Relaxed structures: Pn-3m SiC2N4(100) on P63mc CuI(10-10)

2 cells of SiC2N4(100) on 3 of CuI(10-10), with [010] along [0001]; the film is strained by +4.9% and −4.8% in the plane and +0.1% along its normal. The learned potential PET-MAD placed the film on the substrate, for up to three pairs of terminations. DFT then relaxed up to 6 Å on each side of the interface, with the rest of the substrate held and the rest of the film rigid, and the same atoms of each slab alone.

The interface (24 C, 30 Cu, 30 I, 48 N and 12 Si atoms), relaxed in r2SCAN+rVV10:
144
Lattice="0 6.9639 0 -12.6477 0 0 0 0 50.4" pbc="T T F"
I -8.581 4.54 6.73
I -4.365 4.54 6.73
I -0.149 4.54 6.73
I -11.005 1.147 7.993
I -6.789 1.147 7.993
I -2.573 1.147 7.993
Cu -10.685 3.825 8.005
Cu -6.469 3.825 8.005
Cu -2.253 3.825 8.005
Cu -8.959 6.647 8.053
Cu -4.743 6.647 8.053
Cu -0.527 6.647 8.053
Cu -10.466 0.07 10.267
Cu -6.25 0.07 10.267
Cu -2.034 0.07 10.267
I -10.545 4.436 10.515
I -6.33 4.436 10.515
I -2.114 4.436 10.515
I -8.432 0.901 11.676
I -4.216 0.901 11.676
I 0 0.901 11.676
Cu -8.432 3.484 11.676
Cu -4.216 3.484 11.676
Cu 0 3.484 11.676
Cu -8.432 0.002 14.11
Cu -4.216 0.002 14.11
Cu 0 0.002 14.11
I -8.432 4.383 14.11
I -4.216 4.383 14.11
I 0 4.383 14.11
I -10.54 0.901 15.327
I -6.324 0.901 15.327
I -2.108 0.901 15.327
Cu -10.54 3.484 15.327
Cu -6.324 3.484 15.327
Cu -2.108 3.484 15.327
Cu -10.54 0.002 17.762
Cu -6.324 0.002 17.762
Cu -2.108 0.002 17.762
I -10.54 4.383 17.762
I -6.324 4.383 17.762
I -2.108 4.383 17.762
Cu -12.644 3.454 18.902
I -8.447 0.934 18.975
I -4.214 0.915 19.01
I -0.022 0.879 19.049
Cu -8.438 3.534 19.045
Cu -4.21 3.498 19.003
I -0.052 4.358 21.299
Cu -8.321 0.07 21.396
I -4.165 4.477 21.381
Cu -4.345 0.102 21.485
I -8.314 4.449 21.467
Cu -0.034 6.925 21.474
Cu -10.504 3.374 21.943
I -10.543 0.88 22.669
I -6.389 1.034 22.739
I -2.244 1.06 22.885
Cu -6.228 3.527 22.931
Cu -2.332 3.75 22.985
N -1.358 4.711 24.269
N -5.905 4.773 24.292
C -0.343 5.218 24.6
C -5.175 5.572 24.763
N -11.916 5.701 25.027
Si -10.773 6.837 25.184
Si -3.357 0.657 25.292
N -4.433 6.404 25.335
N -3.937 2.22 25.579
N -9.25 6.27 25.57
N -11.077 1.285 26.022
C -4.895 2.621 26.22
N -2.026 0.369 26.317
C -8.544 5.591 26.29
C -11.765 2.223 26.365
N -12.377 3.197 26.703
N -5.836 3.02 26.843
C -1.83 6.242 26.831
N -7.826 4.958 27.008
N -1.659 5.186 27.376
Si -6.77 3.961 27.878
Si -0.542 4.045 27.923
N -7.726 2.885 28.778
N -1.402 2.885 28.778
N -12.029 4.951 28.753
N -5.705 4.951 28.753
C -8.292 2.159 29.55
C -1.968 2.159 29.55
C -11.471 5.653 29.553
C -5.147 5.653 29.553
N -8.883 1.438 30.31
N -2.559 1.438 30.31
N -10.912 6.36 30.349
N -4.588 6.36 30.349
Si -9.889 0.426 31.219
Si -3.565 0.426 31.219
N -10.855 1.401 32.185
N -4.531 1.401 32.185
N -8.902 6.428 32.177
N -2.578 6.428 32.177
C -11.47 2.164 32.879
C -5.146 2.164 32.879
C -8.304 5.652 32.876
C -1.98 5.652 32.876
N -12.083 2.932 33.571
N -5.759 2.932 33.571
N -7.703 4.884 33.577
N -1.379 4.884 33.577
Si -6.724 3.913 34.531
Si -0.4 3.913 34.531
N -7.726 2.885 35.425
N -1.402 2.885 35.425
N -12.029 4.951 35.401
N -5.705 4.951 35.401
C -8.292 2.159 36.198
C -1.968 2.159 36.198
C -11.471 5.653 36.2
C -5.147 5.653 36.2
N -8.883 1.438 36.957
N -2.559 1.438 36.957
N -10.912 6.36 36.997
N -4.588 6.36 36.997
Si -9.841 0.376 37.826
Si -3.518 0.376 37.826
N -8.781 6.365 38.725
N -2.457 6.365 38.725
N -10.768 1.302 38.898
N -4.444 1.302 38.898
C -11.697 1.93 39.291
C -5.373 1.93 39.291
C -8.564 5.359 39.343
C -2.24 5.359 39.343
N -12.599 2.649 39.677
N -6.275 2.649 39.677
N -8.276 4.379 39.981
N -1.952 4.379 39.981
Si -7.705 2.902 40.448
Si -1.381 2.902 40.448
N -8.349 1.999 41.548
N -2.025 1.999 41.548
C -8.842 1.46 42.605
C -2.518 1.46 42.605
N -9.241 0.976 43.593
N -2.917 0.976 43.593

The strained slab of Pn-3m SiC2N4(100) alone (24 C, 48 N and 12 Si atoms), relaxed in r2SCAN+rVV10:
84
Lattice="0 6.9639 0 -12.6477 0 0 0 0 33.6" pbc="T T F"
N -4.574 6.825 7.182
C -5.844 6.794 7.431
N -1.861 0.498 7.537
N -12.225 6.628 7.539
C -0.742 0.109 7.564
N -7.005 6.756 7.627
Si -3.492 0.503 8.215
Si -10.869 6.764 8.44
N -9.803 5.547 8.545
N -3.805 2.096 8.786
C -4.816 2.584 9.236
C -8.795 5.26 9.207
N -10.632 1.154 9.371
C -11.393 2.102 9.578
N -5.819 3.096 9.675
N -3.219 6.544 9.687
N -12.084 3.046 9.783
N -1.469 4.879 9.805
C -2.36 5.706 9.782
N -7.91 4.887 9.895
Si -6.761 3.943 10.746
Si -0.48 3.967 10.778
N -12.062 4.968 11.63
N -5.738 4.968 11.63
N -7.759 2.902 11.655
N -1.435 2.902 11.655
C -8.325 2.176 12.427
C -2.001 2.176 12.427
C -11.504 5.67 12.43
C -5.181 5.67 12.43
N -8.915 1.455 13.187
N -2.592 1.455 13.187
N -10.945 6.377 13.226
N -4.621 6.377 13.226
Si -9.922 0.444 14.096
Si -3.598 0.444 14.096
N -10.887 1.418 15.062
N -4.564 1.418 15.062
N -8.935 6.445 15.053
N -2.611 6.445 15.053
C -11.503 2.182 15.755
C -5.179 2.182 15.755
C -8.337 5.669 15.753
C -2.013 5.669 15.753
N -12.116 2.949 16.448
N -5.792 2.949 16.448
N -7.736 4.901 16.453
N -1.412 4.901 16.453
Si -6.757 3.93 17.407
Si -0.433 3.93 17.407
N -7.759 2.902 18.302
N -1.435 2.902 18.302
N -12.062 4.968 18.277
N -5.738 4.968 18.277
C -8.325 2.176 19.075
C -2.001 2.176 19.075
C -11.504 5.67 19.077
C -5.181 5.67 19.077
N -8.915 1.455 19.834
N -2.592 1.455 19.834
N -10.945 6.377 19.874
N -4.621 6.377 19.874
Si -9.874 0.393 20.703
Si -3.55 0.393 20.703
N -8.814 6.382 21.602
N -2.49 6.382 21.602
N -10.801 1.319 21.775
N -4.477 1.319 21.775
C -11.73 1.947 22.168
C -5.406 1.947 22.168
C -8.597 5.376 22.22
C -2.273 5.376 22.22
N -12.632 2.666 22.554
N -6.308 2.666 22.554
N -8.309 4.396 22.857
N -1.985 4.396 22.857
Si -7.738 2.919 23.325
Si -1.414 2.919 23.325
N -8.382 2.016 24.425
N -2.058 2.016 24.425
C -8.875 1.477 25.481
C -2.551 1.477 25.481
N -9.274 0.993 26.47
N -2.95 0.993 26.47
